Relaxed structures: P-31m Ta2N(0001) on Pm-3m HoMg(111)

1 cell of Ta2N(0001) on 1 of HoMg(111), with [1-210] along [10-1]; the film is strained by +0.8% and +0.8% in the plane and −0.8% along its normal. The learned potential PET-MAD placed the film on the substrate, for up to three pairs of terminations. DFT then relaxed up to 6 Å on each side of the interface, with the rest of the substrate held and the rest of the film rigid, and the same atoms of each slab alone.

The interface (6 Ho, 6 Mg, 9 N and 18 Ta atoms), relaxed in r2SCAN+rVV10:
39
Lattice="5.3226 0 0 -2.6613 4.6095 0 0 0 40.32" pbc="T T F"
Mg -0.001 3.068 7.39
Ho 2.66 1.53 8.432
Mg 2.661 4.603 9.215
Ho -0.002 3.07 10.447
Mg 2.665 1.536 11.619
Ho 0 0 12.653
Mg 0 3.073 13.739
Ho 2.705 1.54 15.101
Mg 0.068 0.04 15.567
Ho 0.007 2.948 17.761
Mg 2.543 1.397 18.326
Ho 2.534 4.448 18.371
N 0.691 1.492 19.598
N 0.634 4.502 19.594
Ta 4.239 1.434 20.805
Ta 1.531 2.972 20.824
Ta -1.064 4.546 20.852
N 3.334 2.988 22.041
Ta 2.458 1.442 23.221
Ta -0.198 2.977 23.222
Ta 2.449 4.528 23.224
N 0.68 1.444 24.466
N 0.678 4.514 24.466
Ta 4.227 1.438 25.71
Ta 1.564 2.977 25.71
Ta -1.093 4.516 25.709
N 3.34 2.977 26.914
Ta 2.449 1.437 28.117
Ta -0.205 2.976 28.117
Ta 2.453 4.52 28.115
N 0.681 4.515 29.35
N 0.679 1.442 29.352
Ta 4.229 1.44 30.582
Ta 1.566 2.977 30.583
Ta -1.093 4.515 30.582
N 3.34 2.978 31.776
Ta 2.414 1.385 32.904
Ta -0.144 2.973 32.908
Ta 2.421 4.576 32.905

The strained slab of P-31m Ta2N(0001) alone (9 N and 18 Ta atoms), relaxed in r2SCAN+rVV10:
27
Lattice="5.3226 0 0 -2.6613 4.6095 0 0 0 26.88" pbc="T T F"
N 0.73 1.469 6.909
N 0.728 4.543 6.909
Ta 4.303 1.427 7.819
Ta 1.566 3.007 7.819
Ta -1.021 4.584 7.819
N 3.39 3.006 9.068
Ta 2.5 1.464 10.236
Ta -0.148 3.006 10.236
Ta 2.498 4.551 10.236
N 0.726 1.467 11.488
N 0.728 4.539 11.487
Ta 4.274 1.462 12.735
Ta 1.612 3.001 12.734
Ta -1.046 4.541 12.734
N 3.387 3.001 13.939
Ta 2.496 1.461 15.142
Ta -0.158 3.001 15.141
Ta 2.5 4.544 15.139
N 0.727 1.466 16.376
N 0.728 4.539 16.375
Ta 4.277 1.464 17.606
Ta 1.614 3.001 17.607
Ta -1.045 4.539 17.606
N 3.387 3.003 18.8
Ta 2.461 1.409 19.928
Ta -0.097 2.998 19.933
Ta 2.468 4.6 19.929

The interface (6 Ho, 6 Mg, 9 N and 18 Ta atoms), relaxed in r2SCAN+rVV10:
39
Lattice="5.3226 0 0 -2.6613 4.6095 0 0 0 40.32" pbc="T T F"
Ho 2.658 4.604 7.093
Mg 0 3.07 8.101
Ho 2.662 1.532 9.125
Mg 2.661 4.608 10.27
Ho -0.004 3.071 11.376
Mg 2.661 1.536 12.465
Ho 0 0 13.552
Mg 0.017 3.079 14.737
Ho 2.685 1.534 15.617
Mg 5.291 0 16.85
Ho -0.003 3.067 18.343
Mg 2.708 1.616 18.748
N 1 1.729 19.982
N -1.647 3.168 19.981
Ta 1.82 0.125 21.119
Ta -0.737 1.667 21.143
Ta 1.92 3.207 21.163
N 3.643 0.133 22.363
Ta 0.104 0.138 23.545
Ta 2.748 1.681 23.519
Ta 0.086 3.202 23.526
N 0.983 1.674 24.774
N -1.683 3.201 24.775
Ta 1.865 0.133 26.017
Ta -0.792 1.673 26.017
Ta 1.866 3.204 26.018
N 3.641 0.133 27.222
Ta 0.096 0.133 28.425
Ta 2.753 1.676 28.423
Ta 0.088 3.202 28.425
N 0.982 1.671 29.658
N -1.681 3.208 29.66
Ta 1.867 0.133 30.891
Ta -0.792 1.671 30.89
Ta 1.869 3.206 30.889
N 3.64 0.135 32.084
Ta 0.157 0.129 33.216
Ta 2.722 1.732 33.213
Ta 0.053 3.151 33.212

The interface (6 Ho, 6 Mg, 9 N and 18 Ta atoms), relaxed in r2SCAN+rVV10:
39
Lattice="5.3226 0 0 -2.6613 4.6095 0 0 0 40.32" pbc="T T F"
Mg -0.001 3.068 6.904
Ho 2.66 1.53 7.946
Mg 2.661 4.603 8.729
Ho -0.002 3.07 9.961
Mg 2.665 1.536 11.133
Ho 0 0 12.167
Mg 0 3.073 13.253
Ho 2.683 1.521 14.593
Mg -2.617 4.588 15.121
Ho -0.021 3.037 17.007
Mg 2.571 1.521 17.856
Ho 2.538 4.531 17.955
N 1.38 2.922 19.022
Ta 0.527 1.464 20.314
Ta 0.457 4.416 20.297
Ta 3.096 2.895 20.403
N 4.026 1.329 21.546
Ta 2.253 1.329 22.742
Ta -0.404 2.869 22.739
Ta 2.248 4.409 22.721
N 1.366 2.873 23.964
N -1.3 4.403 23.974
Ta 0.482 1.328 25.208
Ta 3.14 2.87 25.207
Ta 0.479 4.402 25.207
N 4.028 1.33 26.412
Ta 2.248 1.333 27.613
Ta -0.405 2.869 27.614
Ta 2.255 4.397 27.615
N -1.295 4.406 28.849
N 1.365 2.867 28.854
Ta 0.487 1.327 30.09
Ta 3.14 2.877 30.085
Ta 0.476 4.398 30.088
N 4.025 1.334 31.256
Ta 2.2 1.309 32.437
Ta -0.409 2.919 32.441
Ta 2.293 4.377 32.443
N -1.297 4.404 33.398

The strained slab of P-31m Ta2N(0001) alone (9 N and 18 Ta atoms), relaxed in r2SCAN+rVV10:
27
Lattice="5.3226 0 0 -2.6613 4.6095 0 0 0 28" pbc="T T F"
N 1.367 2.867 6.985
Ta 0.515 1.363 7.957
Ta 3.087 2.881 7.953
Ta 0.481 4.349 7.952
N 4.022 1.328 9.163
Ta 2.241 1.333 10.307
Ta -0.411 2.864 10.311
Ta 2.241 4.396 10.309
N 1.36 2.864 11.548
N -1.302 4.402 11.559
Ta 0.474 1.325 12.797
Ta 3.132 2.867 12.796
Ta 0.471 4.398 12.796
N 4.02 1.327 14.001
Ta 2.241 1.33 15.201
Ta -0.413 2.866 15.203
Ta 2.248 4.394 15.204
N 1.357 2.863 16.443
N -1.302 4.402 16.438
Ta 0.48 1.324 17.679
Ta 3.132 2.873 17.674
Ta 0.468 4.394 17.677
N 4.018 1.331 18.845
Ta 2.193 1.305 20.026
Ta -0.417 2.916 20.03
Ta 2.285 4.373 20.032
N -1.304 4.401 20.987
